Relaxed structures: amorphous SiO2/HfO2 with an oxide layer of 75% Sn and 25% Po

Each slab has the added oxide between SiO2 below and HfO2 above. Learned potentials melted, quenched and relaxed it. DFT then relaxed only its middle, for up to 12 steps.

A slab (Hf24O112Po2Si24Sn6), relaxed in r2SCAN:
168
Lattice="10.5 0 0 0 10.5 0 0 0 29" pbc="T T F"
O 8.543 4.627 5.13
O 1.223 1.496 5.161
O 0.797 4.043 5.154
O 10.306 6.548 5.152
O 3.434 2.932 5.445
O 5.775 4.204 5.391
O 0.224 9.252 5.49
Si 10.056 5 5.634
Si 1.808 2.898 5.77
Si 1.114 0.074 5.942
Si 7.151 4.893 5.954
O 6.842 6.506 5.986
O 2.092 7.518 5.982
Si 0.482 7.724 6.034
O 2.669 10.062 5.996
Si 4.738 3.371 6.348
O 4.549 8.046 6.292
Si 3.081 8.616 6.63
Si 5.918 7.465 6.923
O 5.706 2.26 7.118
O 0.391 0.531 7.311
O 10.038 4.964 7.266
O 1.788 3.089 7.408
O 7.397 4.171 7.401
O 6.677 8.809 7.405
O 8.363 1.619 7.496
O 4.088 4.281 7.544
O 0.072 7.45 7.61
Si 7.131 2.637 7.885
Si 9.507 0.617 8.118
O 5.611 6.534 8.215
O 2.691 8.867 8.195
O 8.942 9.605 8.223
Si 2.647 4.184 8.28
O 1.87 5.605 8.269
Si 0.286 5.98 8.29
Si 7.537 9.067 8.751
O 7.01 2.659 9.489
O 6.79 10.327 9.466
O 9.938 1.03 9.58
O 7.519 7.736 9.635
Si 6.219 6.717 9.724
O 2.739 3.785 9.845
O 10.181 5.861 9.779
Si 2.79 9.183 9.796
O 4.236 9.906 9.99
O 6.877 5.36 10.293
O 1.713 10.277 10.344
O 9.72 3.342 10.542
Si 5.636 10.326 10.584
O 5.147 7.306 10.725
O 2.57 7.94 10.826
Si 9.738 1.779 10.944
Si 6.951 2.232 11.029
Si 10.115 4.812 11.012
O 5.555 1.376 11.194
Si 2.615 4.152 11.44
O 8.262 1.397 11.527
O 1.07 4.762 11.734
Si 7.275 5.042 11.819
O 6.223 9.444 11.774
Si 1.413 0.096 11.924
O 3.644 5.267 11.934
O 0.418 1.409 11.965
O 6.924 3.471 12.044
O 8.906 5.314 12.002
O 2.873 2.784 12.222
Sn 3.852 7.189 12.213
O 0.39 9.473 12.564
O 2.795 0.16 12.762
O 6.366 5.792 12.894
Po 0.459 7.498 12.924
Sn 4.061 1.623 13.275
Si 6.101 9.521 13.375
O 2.332 7.436 13.591
O 4.836 8.444 13.639
O 5.641 0.506 13.805
O 7.503 9.079 14.013
O 4.817 3.245 14.263
O 9.935 7.502 14.613
Sn 5.862 5.035 14.68
O 0.762 0.725 14.783
O 4.288 6.162 14.947
Po 9.33 0.934 15.203
O 7.362 6.117 15.341
O 3.654 1.445 15.359
Hf 8.112 7.871 15.534
Sn 4.313 7.962 15.655
Si 4.375 2.908 15.977
Sn 2.064 0.571 16.236
O 3.099 3.855 16.235
O 6.121 8.654 16.205
O 2.79 9.174 16.173
O 9.363 9.695 16.223
O 9.778 2.572 16.252
O 5.88 3.731 16.255
O 1.682 1.956 17.612
O 8.2 7.677 17.65
O 4.548 2.312 17.666
O 4.207 7.531 17.733
O 1.027 10.158 17.909
O 7.818 2.404 18.014
Sn 9.535 3.608 18.029
O 0.803 4.644 18.041
O 7.978 4.923 17.975
O 0.924 7.643 18.035
O 4.43 10.086 18.139
Hf 2.687 3.711 18.185
Hf 6.195 9.01 18.242
O 7.883 10.135 18.213
Hf 6.226 3.691 18.348
O 4.464 4.823 18.268
Hf 9.75 8.95 18.309
Hf 2.652 8.786 18.389
O 9.89 2.203 19.424
Hf 1.084 1.083 19.5
Hf 4.455 1.087 19.519
Hf 7.927 1.095 19.546
Hf 0.871 6.218 19.525
Hf 4.427 6.311 19.535
Hf 8 6.317 19.474
O 6.208 7.469 19.5
O 2.781 2.287 19.777
O 6.107 2.252 19.794
O 9.635 7.509 19.776
O 2.598 4.993 19.935
O 2.724 7.452 19.85
O 9.802 10.234 19.934
O 6.296 5.002 19.988
O 9.65 4.975 19.969
O 2.651 10.187 19.967
O 6.168 10.245 20.003
O 0.942 0.878 21.64
O 4.449 0.874 21.634
O 7.954 0.875 21.634
O 0.952 6.13 21.648
O 4.458 6.129 21.64
O 7.953 6.128 21.643
O 0.949 3.604 21.837
O 4.453 3.601 21.825
O 7.952 3.6 21.834
O 0.947 8.85 21.84
O 4.448 8.849 21.833
O 7.952 8.847 21.836
Hf 2.703 4.72 22.124
Hf 6.202 4.718 22.122
Hf 9.7 4.719 22.13
Hf 2.698 9.967 22.123
Hf 6.201 9.963 22.117
Hf 9.698 9.967 22.124
Hf 0.948 2.131 23.224
Hf 4.45 2.132 23.216
Hf 7.949 2.127 23.221
Hf 0.95 7.383 23.234
Hf 4.451 7.38 23.227
Hf 7.95 7.38 23.23
O 2.698 0.839 23.591
O 6.201 0.835 23.586
O 9.696 0.836 23.597
O 2.703 3.28 23.646
O 6.197 3.277 23.647
O 2.708 6.088 23.599
O 6.201 6.085 23.6
O 9.699 6.087 23.605
O 6.2 8.529 23.65
O 9.698 3.279 23.654
O 2.7 8.531 23.654
O 9.698 8.531 23.658

A slab (Hf24O112Po2Si24Sn6), relaxed in r2SCAN:
168
Lattice="10.5 0 0 0 10.5 0 0 0 29" pbc="T T F"
O 5.078 5.465 5.107
O 4.267 8.167 5.054
O 4.216 2.88 5.182
O 3.462 0.288 5.297
O 9.48 2.924 5.494
O 6.843 3.628 5.546
O 1.594 2.156 5.576
Si 5.203 6.975 5.733
O 1.657 8.867 5.693
Si 5.261 3.991 5.807
O 6.788 7.422 5.835
Si 3.259 9.254 5.804
O 10.28 0.239 5.929
Si 3.172 1.799 5.853
O 8.656 5.58 6.017
Si 0.085 1.847 6.125
Si 8.335 3.964 6.121
O 9.494 8.159 6.065
Si 0.212 9.227 6.416
Si 8.275 7.118 6.497
O 4.516 6.729 7.173
O 4.916 3.97 7.42
O 3.715 9.208 7.375
O 3.427 1.845 7.464
O 0.013 2.103 7.727
O 8.313 3.641 7.702
O 0.502 9.185 8.035
O 8.092 7.309 8.117
Si 3.869 7.798 8.172
Si 4.4 2.756 8.393
O 0.053 6.417 8.464
Si 9.313 2.744 8.595
O 2.362 7.375 8.6
O 5.733 1.923 8.788
Si 0.84 7.813 8.844
O 8.357 1.605 9.305
O 6.666 10.018 9.266
O 4.837 7.97 9.426
Si 6.844 1.107 9.627
O 10.156 3.556 9.669
O 3.716 3.374 9.752
Po 9.119 6.67 9.898
Si 5.867 8.929 10.164
O 0.023 8.14 10.259
O 6.909 7.96 10.979
Si 9.906 4.038 11.188
Si 4.068 4.059 11.197
O 8.261 4.144 11.171
O 6.665 1.204 11.262
O 5.681 4.119 11.258
O 10.429 5.534 11.297
O 4.985 9.748 11.285
O 3.492 5.581 11.381
O 1.265 0.026 11.735
O 2.545 8.077 11.803
Si 7.002 4.366 12.15
O 0.001 2.864 12.155
Si 5.81 0.244 12.296
Po 10.065 0.91 12.446
O 3.522 3.198 12.464
Si 3.027 6.674 12.486
Si 1.727 9.225 12.635
O 6.958 5.825 12.805
Sn 6.482 7.713 12.921
O 6.763 9.72 13.134
O 4.842 1.098 13.245
O 7.211 3.194 13.258
O 4.455 7.191 13.338
O 0.427 8.582 13.325
O 2.035 6.126 13.608
Si 3.989 2.384 13.797
O 2.726 9.783 13.835
O 0.197 0.879 14.245
O 9.303 6.212 14.256
O 5.052 3.228 14.716
Sn 0.541 7.068 14.672
O 2.788 2.015 14.788
Si 6.67 3.107 14.78
O 6.45 7.75 14.945
O 10.342 3.511 15.056
O 7.105 1.65 15.377
Sn 4.422 7.433 15.39
Si 2.646 9.516 15.426
O 2.353 7.884 15.547
Sn 1.04 2.12 15.709
O 7.336 4.202 15.699
Sn 9.174 4.896 15.737
O 9.87 8.38 15.877
O 4.197 9.416 16.054
O 1.617 10.336 16.33
O 4.771 5.908 16.424
Sn 7.835 8.031 16.384
O 0.395 5.921 16.486
O 8.092 10.037 16.564
Si 7.332 0.933 16.781
O 10.06 1.265 16.775
O 8.272 6.217 17.064
Hf 10.306 9.79 17.309
O 5.899 0.801 17.594
O 1.391 2.849 17.688
O 6.277 8.201 17.762
O 8.087 1.639 18.059
Hf 10.075 6.551 18.233
O 3.547 0.886 18.276
O 6.159 4.172 18.306
O 3.614 4.273 18.27
O 9.326 4.323 18.307
O 3.764 7.758 18.302
O 8.905 8.305 18.274
Hf 4.656 9.613 18.28
Hf 4.87 5.884 18.403
O 0.903 8.235 18.353
Hf 10.049 2.399 18.541
Hf 4.775 2.59 18.544
O 0.362 0.38 19.031
O 1.054 5.947 19.507
Hf 7.669 4.512 19.605
Hf 2.105 0.996 19.725
Hf 2.117 4.248 19.651
O 6.344 6.26 19.737
Hf 2.298 7.69 19.668
Hf 7.409 8.055 19.663
Hf 7.283 0.851 19.821
O 5.984 9.688 19.807
O 5.961 2.297 20.035
O 0.873 2.718 20.116
O 8.801 6.264 20.059
O 3.135 9.61 20.05
O 3.43 2.627 20.166
O 8.632 2.63 20.207
O 3.507 6.029 20.159
O 8.525 9.741 20.262
O 2.269 0.901 21.822
O 7.519 0.898 21.822
O 2.269 4.399 21.823
O 7.517 4.4 21.823
O 2.269 7.9 21.821
O 7.519 7.896 21.821
O 4.797 0.9 22.023
O 10.049 0.897 22.021
O 4.797 4.403 22.022
O 10.047 4.394 22.023
O 4.798 7.901 22.02
O 10.047 7.897 22.019
Hf 8.936 2.646 22.308
Hf 3.686 2.651 22.306
Hf 8.937 6.147 22.306
Hf 3.686 6.152 22.307
Hf 3.686 9.649 22.306
Hf 8.937 9.648 22.306
Hf 1.025 0.895 23.409
Hf 6.272 0.898 23.409
Hf 1.023 4.395 23.409
Hf 6.271 4.4 23.41
Hf 1.022 7.896 23.408
Hf 6.274 7.898 23.408
O 2.32 2.647 23.779
O 7.567 2.648 23.778
O 10.379 2.645 23.834
O 5.126 2.652 23.835
O 2.32 6.15 23.78
O 10.38 6.146 23.831
O 5.129 6.152 23.833
O 7.571 6.151 23.781
O 2.32 9.648 23.779
O 5.128 9.649 23.833
O 10.379 9.646 23.833
O 7.569 9.651 23.778

A slab (Hf24O112Po2Si24Sn6), relaxed in r2SCAN:
168
Lattice="10.5 0 0 0 10.5 0 0 0 30" pbc="T T F"
O 6.141 0.869 5.458
O 5.346 5.989 5.636
O 4.824 8.987 5.579
O 8.602 1.873 5.745
O 6.362 3.542 5.685
O 3.577 0.885 6.078
Si 7.016 2.098 6.085
Si 4.957 0.007 6.186
O 0.947 1.643 6.219
O 10.083 3.88 6.208
Si 5.143 7.518 6.246
O 1.465 5.712 6.312
O 9.335 6.486 6.269
Si 9.977 2.309 6.554
Si 5.979 4.816 6.614
O 6.708 7.78 6.726
Si 10.425 5.354 6.764
Si 2.174 0.802 6.899
O 1.809 9.721 6.871
Si 7.979 6.825 7.144
O 3.753 7.246 7.109
O 7.331 5.355 7.334
Si 2.366 6.455 7.463
O 6.782 2.084 7.697
O 5.356 10.391 7.784
O 5.014 4.557 7.895
O 1.222 7.476 8.008
O 9.706 1.882 8.1
Si 1.21 9.049 8.218
O 10.347 5.186 8.38
O 2.41 1.189 8.495
O 8.545 7.534 8.464
O 10.334 9.829 8.493
Si 6.513 0.741 8.555
O 2.702 5.34 8.59
O 7.905 10.429 8.573
Si 9.359 0.531 8.934
Si 4.13 4.897 9.211
O 2.201 9.271 9.468
Si 2.599 0.28 9.841
O 4.881 6.152 9.881
O 6.158 1.351 9.997
Si 10.331 5.182 9.992
Si 8.401 7.28 10.062
O 3.834 3.836 10.396
O 8.832 5.731 10.388
O 4.047 0.112 10.501
O 9.412 0.901 10.485
O 0.019 3.695 10.555
O 6.92 7.54 10.639
O 0.81 6.338 10.728
O 9.449 8.18 10.911
O 1.683 0.811 11.06
Si 5.841 6.443 11.144
Si 5.212 0.92 11.207
O 6.549 5.063 11.606
Si 0.246 7.573 11.691
Sn 9.873 2.282 11.798
Si 3.698 3.574 12.003
O 4.662 2.216 12.113
O 1.069 8.908 12.117
O 6.037 0.134 12.349
O 4.866 7.052 12.298
O 7.877 2.505 12.355
Si 1.326 10.488 12.446
O 2.159 3.502 12.49
O 0.142 0.921 13.039
Sn 7.792 4.465 13.005
O 4.404 4.589 13.077
O 10.417 6.722 13.059
O 9.855 3.93 13.214
Si 4.113 6.168 13.429
O 2.64 10.493 13.412
O 2.514 6.291 13.499
Sn 6.418 1.557 13.636
Sn 1.141 4.869 13.655
O 7.776 6.163 13.965
O 6.686 3.417 14.44
O 4.702 1.204 14.733
O 9.271 8.982 14.664
Si 3.492 0.1 14.767
O 4.761 6.655 14.838
Sn 9.335 6.958 14.8
O 6.507 8.813 14.803
O 7.605 1.027 15.201
O 1.534 3.665 15.323
O 3.963 9.139 15.262
O 0.288 5.753 15.438
Si 5.178 8.077 15.485
O 2.51 0.794 15.92
Po 7.929 9.512 16.034
Hf 7.523 2.914 16.249
O 8.594 4.553 16.235
Po 3.11 2.63 16.419
O 8.742 7.503 16.749
Hf 10.462 4.21 16.775
O 5.668 7.856 16.99
O 9.228 2.311 17.262
O 5.914 2.785 17.311
O 1.446 2.886 17.601
O 3.639 1.813 18.503
O 10.367 5.414 18.461
Hf 8.764 6.951 18.686
O 3.958 6.135 18.828
O 4.128 9.178 18.811
O 7.191 0.603 18.863
O 7.076 5.827 18.864
Hf 5.343 7.582 18.938
O 0.33 0.491 19.049
Hf 9.022 1.651 19.162
Hf 5.641 2.084 19.162
O 7.349 8.398 19.159
Sn 1.741 1.991 19.394
O 7.584 3.024 19.664
O 9.89 8.216 19.695
O 10.351 2.976 19.9
O 2.202 3.781 20.123
O 5.196 3.708 20.217
Hf 0.364 4.881 20.398
Hf 3.692 5.137 20.432
Hf 7.033 4.778 20.505
Hf 7.055 9.868 20.511
O 2.029 8.728 20.637
Hf 0.344 9.616 20.6
Hf 3.713 9.678 20.633
O 5.444 0.772 20.822
O 8.961 5.692 20.812
O 8.922 0.351 20.906
O 2.15 0.794 20.925
O 5.462 8.697 20.854
O 1.898 6.058 20.969
O 5.497 6.112 20.973
O 0.223 2.549 22.559
O 7.224 2.549 22.556
O 3.716 2.552 22.557
O 0.221 7.799 22.554
O 3.716 7.801 22.554
O 7.224 7.799 22.551
O 0.226 0.022 22.748
O 3.724 0.026 22.748
O 7.226 0.024 22.749
O 0.227 5.271 22.75
O 3.724 5.275 22.748
O 7.226 5.273 22.743
Hf 1.974 1.143 23.041
Hf 5.476 1.141 23.04
Hf 8.976 1.141 23.041
Hf 1.974 6.392 23.04
Hf 5.476 6.391 23.035
Hf 8.977 6.39 23.036
Hf 0.226 3.806 24.143
Hf 3.724 3.808 24.14
Hf 7.227 3.807 24.136
Hf 0.225 9.054 24.138
Hf 3.724 9.058 24.138
Hf 7.226 9.053 24.136
O 1.974 2.516 24.513
O 5.474 2.517 24.508
O 8.976 2.513 24.511
O 1.972 7.765 24.509
O 5.475 7.765 24.503
O 8.974 7.762 24.506
O 1.977 4.958 24.57
O 5.478 4.957 24.563
O 8.974 4.956 24.565
O 1.976 10.207 24.567
O 5.475 10.205 24.566
O 8.976 10.204 24.568

A slab (Hf24O112Po2Si24Sn6), relaxed in r2SCAN:
168
Lattice="10.5 0 0 0 10.5 0 0 0 29" pbc="T T F"
O 1.266 4.502 5.016
O 0.423 7.21 5.125
O 9.204 5.132 5.193
O 2.024 1.841 5.342
O 6.231 4.824 5.381
O 7.524 7.031 5.45
O 1.295 9.807 5.409
O 6.347 9.361 5.531
Si 0.225 5.643 5.581
O 9.134 9.117 5.564
O 3.734 3.728 5.725
Si 2.143 3.384 5.845
Si 7.704 5.474 5.787
Si 0.193 8.676 5.849
O 3.873 10.435 5.933
Si 7.675 8.526 6.011
Si 2.305 0.413 6.075
Si 4.957 4.532 6.409
Si 5.14 9.681 6.606
O 4.251 5.845 7.048
O 0.579 5.734 7.174
O 7.866 5.01 7.336
O 4.654 8.32 7.345
O 1.551 3.405 7.387
O 0.396 8.59 7.441
O 5.615 3.677 7.626
O 7.579 8.41 7.637
O 2.048 0.667 7.659
O 5.914 10.472 7.808
O 10.125 0.903 8.127
O 7.849 2.363 8.075
Si 4.088 7.032 8.135
Si 7.139 3.821 8.155
Si 1.022 4.642 8.299
O 2.556 7.418 8.486
Si 7.001 9.549 8.631
Si 1.189 8.236 8.789
Si 1.057 0.609 8.862
Si 8.784 1.371 8.883
O 10.309 3.786 9.06
O 8.102 10.474 9.304
O 4.944 6.783 9.493
O 1.259 9.671 9.575
O 7.454 4.239 9.731
O 1.584 5.245 9.681
O 0.18 7.373 9.696
O 6.124 8.965 9.851
O 1.331 1.758 9.957
O 9.247 1.928 10.33
Si 0.146 2.803 10.319
Si 0.522 6.127 10.671
Si 5.125 7.972 10.666
O 9.495 5.596 11.085
O 3.547 8.184 11.088
Si 8.019 4.745 11.195
O 0.349 3.302 11.82
O 6.776 5.554 11.818
O 1.545 6.527 11.83
Po 9.413 10.109 11.856
O 5.792 8.023 12.138
O 8.371 3.606 12.329
O 4.14 5.934 12.26
Si 3.02 7.118 12.259
O 7.518 9.951 12.415
O 10.229 8.448 12.518
Si 9.691 2.877 12.943
O 5.271 3.682 12.893
Si 5.518 5.278 12.866
O 9.629 1.247 13.059
Si 6.802 8.689 13.222
O 2.765 3.059 13.616
O 7.888 7.593 13.572
O 2.881 7.83 13.683
O 4.676 1.299 13.87
Si 4.341 2.891 13.976
Sn 9.7 7.053 13.976
O 1.622 0.388 14.247
O 5.832 5.86 14.328
O 10.219 3.275 14.417
O 0.762 5.866 14.421
O 6.054 9.247 14.55
Sn 1.493 2.305 14.938
Po 3.541 10.367 14.921
O 8.769 5.653 15.181
O 0.174 8.215 15.178
O 4.649 3.534 15.463
Hf 2.082 7.263 15.475
O 8.793 10.098 15.496
Sn 6.858 5.479 15.955
Hf 0.184 9.966 16.114
O 3.149 1.408 16.19
O 1.737 3.847 16.157
Hf 10.366 4.812 16.195
O 2.192 9.174 16.203
Sn 7.124 9.52 16.265
O 7.542 3.642 16.368
O 3.784 6.97 16.455
O 0.541 1.404 16.568
O 7.13 7.45 16.579
O 6.136 0.625 17.021
O 0.884 6.353 16.99
Hf 3.587 3.203 17.142
Sn 7.204 2.208 17.699
O 10.046 3.685 17.849
O 10.387 9.255 17.93
O 6.001 5.632 17.982
O 3.064 4.915 18.101
O 9.059 5.989 18.078
O 8.902 1.175 18.185
O 7.445 9.282 18.3
O 5.276 2.983 18.363
Hf 3.897 6.811 18.391
Sn 0.364 1.918 18.551
Hf 7.439 7.233 18.63
Hf 0.341 7.366 18.635
O 2.307 2.575 18.718
O 2.258 7.655 18.991
O 5.413 7.986 19.195
O 7.608 3.331 19.389
Hf 9.258 4.528 19.611
Hf 9.081 10.016 19.576
Hf 5.864 4.438 19.683
O 9.101 7.981 19.676
Hf 2.066 4.31 19.791
Hf 5.664 9.947 19.77
O 0.27 0.523 20.021
O 0.533 5.771 20.039
O 0.306 3.266 20.139
O 7.364 0.439 20.241
O 4.199 0.516 20.163
O 4.062 5.448 20.19
O 7.432 5.759 20.183
O 2.237 4.508 21.83
O 5.741 4.5 21.834
O 9.237 4.503 21.831
O 2.232 9.754 21.83
O 5.739 9.751 21.835
O 9.229 9.754 21.834
O 2.238 1.778 22.032
O 5.738 1.775 22.039
O 9.236 1.779 22.034
O 2.236 7.031 22.016
O 5.734 7.024 22.024
O 9.233 7.028 22.02
Hf 0.484 0.664 22.32
Hf 3.985 0.664 22.326
Hf 7.486 0.661 22.327
Hf 0.484 5.913 22.308
Hf 3.983 5.911 22.314
Hf 7.485 5.909 22.314
Hf 2.238 3.25 23.416
Hf 5.739 3.246 23.421
Hf 9.239 3.249 23.418
Hf 2.234 8.494 23.41
Hf 5.736 8.492 23.414
Hf 9.234 8.493 23.413
O 0.489 2.098 23.847
O 0.486 4.539 23.782
O 3.985 4.537 23.786
O 7.489 4.537 23.789
O 0.485 7.343 23.836
O 3.982 7.342 23.84
O 7.484 7.34 23.841
O 0.48 9.783 23.785
O 3.98 9.782 23.788
O 7.483 9.781 23.794
O 3.987 2.098 23.853
O 7.489 2.096 23.855

A slab (Hf24O112Po2Si24Sn6), relaxed in r2SCAN:
168
Lattice="10.5 0 0 0 10.5 0 0 0 30" pbc="T T F"
O 4.432 2.27 5.429
O 1.666 3.479 5.545
O 6.175 0.134 5.714
O 7.003 2.709 5.846
O 9.395 3.806 5.773
O 8.606 9.774 6.098
Si 5.783 1.675 6.156
Si 3.135 2.977 6.162
O 7.207 5.324 6.389
O 6.801 7.912 6.371
O 0.163 8.031 6.42
Si 0.353 3.848 6.497
Si 7.929 3.869 6.499
Si 7.053 9.508 6.54
O 0.58 0.2 6.654
O 3.737 4.37 6.727
Si 10.016 9.482 6.837
O 2.503 6.864 6.873
O 0.433 5.36 7.114
O 2.725 1.775 7.167
Si 6.63 6.561 7.276
Si 0.928 6.899 7.327
Si 3.577 5.791 7.473
O 0.365 2.667 7.644
O 5.041 6.431 7.564
Si 1.262 1.297 7.657
O 5.627 1.62 7.79
O 8.175 3.65 8.086
O 6.676 9.743 8.113
O 9.646 9.429 8.405
O 7.392 6.573 8.72
Si 6.426 0.661 8.848
O 2.892 5.455 8.904
O 0.65 7.372 8.882
O 1.536 0.612 9.085
O 7.923 1.244 9.111
Si 8.012 2.844 9.449
Si 10.294 8.552 9.605
O 5.6 0.104 10.126
O 9.363 3.131 10.209
O 6.628 3.315 10.197
Si 2.733 4.665 10.294
Si 7.743 6.99 10.284
O 9.165 7.797 10.437
O 3.948 3.584 10.471
O 1.301 3.991 10.558
O 5.394 5.699 10.617
O 4.279 8.124 10.62
Si 1.382 0.362 10.675
O 0.592 9.44 10.703
O 6.767 8.195 10.856
Si 5.439 4.09 10.955
Si 5.502 9.201 10.957
Si 0.093 3.109 11.205
O 8.139 5.686 11.197
O 2.82 0.275 11.395
O 0.587 1.582 11.408
O 2.919 5.844 11.419
Si 4.339 6.704 11.406
O 7.827 1.559 12.257
O 5.075 9.765 12.43
O 10.005 3.849 12.559
O 5.528 3.913 12.583
Si 3.51 10.126 12.719
Po 9.651 6.085 12.809
O 4.721 6.713 12.973
O 2.67 8.78 12.982
Po 7.807 3.037 13.4
O 7.871 6.873 13.389
Sn 4.188 4.965 13.899
O 3.411 0.617 13.986
O 0.227 8.065 14.31
O 3.388 3.216 14.358
O 2.539 5.872 14.589
Sn 2.221 7.766 14.555
O 9.907 5.352 14.694
Si 3.861 1.816 14.982
O 8.033 1.974 15.138
O 5.469 1.797 15.173
O 5.618 5.403 15.179
Sn 7.163 6.873 15.182
Si 10.046 8.547 15.735
O 8.429 8.438 15.783
Si 6.78 1.681 16.149
O 2.941 8.77 16.074
O 0.182 9.987 16.153
O 7.805 5.329 16.279
O 3.149 1.391 16.44
Sn 9.725 5.428 16.717
O 6.889 0.221 16.828
O 0.136 7.379 16.782
O 6.205 7.425 16.8
Sn 1.977 10.29 16.921
O 4.18 3.828 17.199
Hf 5.798 5.005 17.219
O 6.699 2.88 17.252
O 10.381 3.733 17.404
Hf 6.955 9.034 17.8
O 1.655 1.152 18.502
Hf 3.566 2.527 18.513
O 8.96 9.159 18.488
O 4.79 6.181 18.62
O 9.247 6.234 18.569
O 4.951 9.038 18.579
O 1.865 9.108 18.582
O 5.186 1.246 18.811
O 7.026 4.797 18.831
O 1.677 6.609 18.911
O 8.722 1.677 19.036
Hf 0.111 2.604 19.014
Sn 10.473 7.831 18.959
Hf 3.488 7.711 19.13
Hf 6.769 2.622 19.37
O 2.041 3.589 19.397
O 4.841 3.513 19.779
O 6.996 9.472 19.859
Hf 8.761 10.48 20.236
O 10.217 4.077 20.278
Hf 8.534 5.324 20.337
Hf 5.143 10.359 20.275
Hf 1.516 5.25 20.387
Hf 5.458 5.294 20.39
O 0.018 9.26 20.442
Hf 1.773 10.427 20.369
O 3.433 9.083 20.631
O 3.39 1.192 20.714
O 0.134 1.279 20.75
O 6.903 1.188 20.846
O 3.48 6.289 20.776
O 6.998 6.601 20.839
O 10.396 6.556 20.821
O 7.152 3.887 20.944
O 1.723 0.092 22.46
O 5.224 0.096 22.46
O 8.73 0.091 22.461
O 1.722 5.341 22.462
O 5.221 5.344 22.459
O 8.73 5.343 22.461
O 1.722 2.62 22.657
O 5.219 2.623 22.654
O 8.72 2.62 22.659
O 1.719 7.87 22.66
O 5.218 7.871 22.657
O 8.716 7.869 22.659
Hf 3.47 1.508 22.944
Hf 6.969 1.51 22.945
Hf 10.471 1.507 22.944
Hf 3.468 6.759 22.946
Hf 6.967 6.758 22.947
Hf 10.468 6.757 22.947
Hf 1.722 4.093 24.046
Hf 5.22 4.094 24.044
Hf 8.723 4.093 24.045
Hf 1.72 9.344 24.046
Hf 5.219 9.345 24.046
Hf 8.72 9.343 24.046
O 3.469 0.139 24.417
O 6.971 0.138 24.415
O 10.472 0.137 24.419
O 3.469 5.389 24.419
O 6.971 5.387 24.416
O 10.472 5.388 24.421
O 3.472 2.948 24.47
O 6.968 2.948 24.47
O 10.471 2.947 24.468
O 3.47 8.199 24.471
O 6.965 8.197 24.473
O 10.467 8.197 24.471
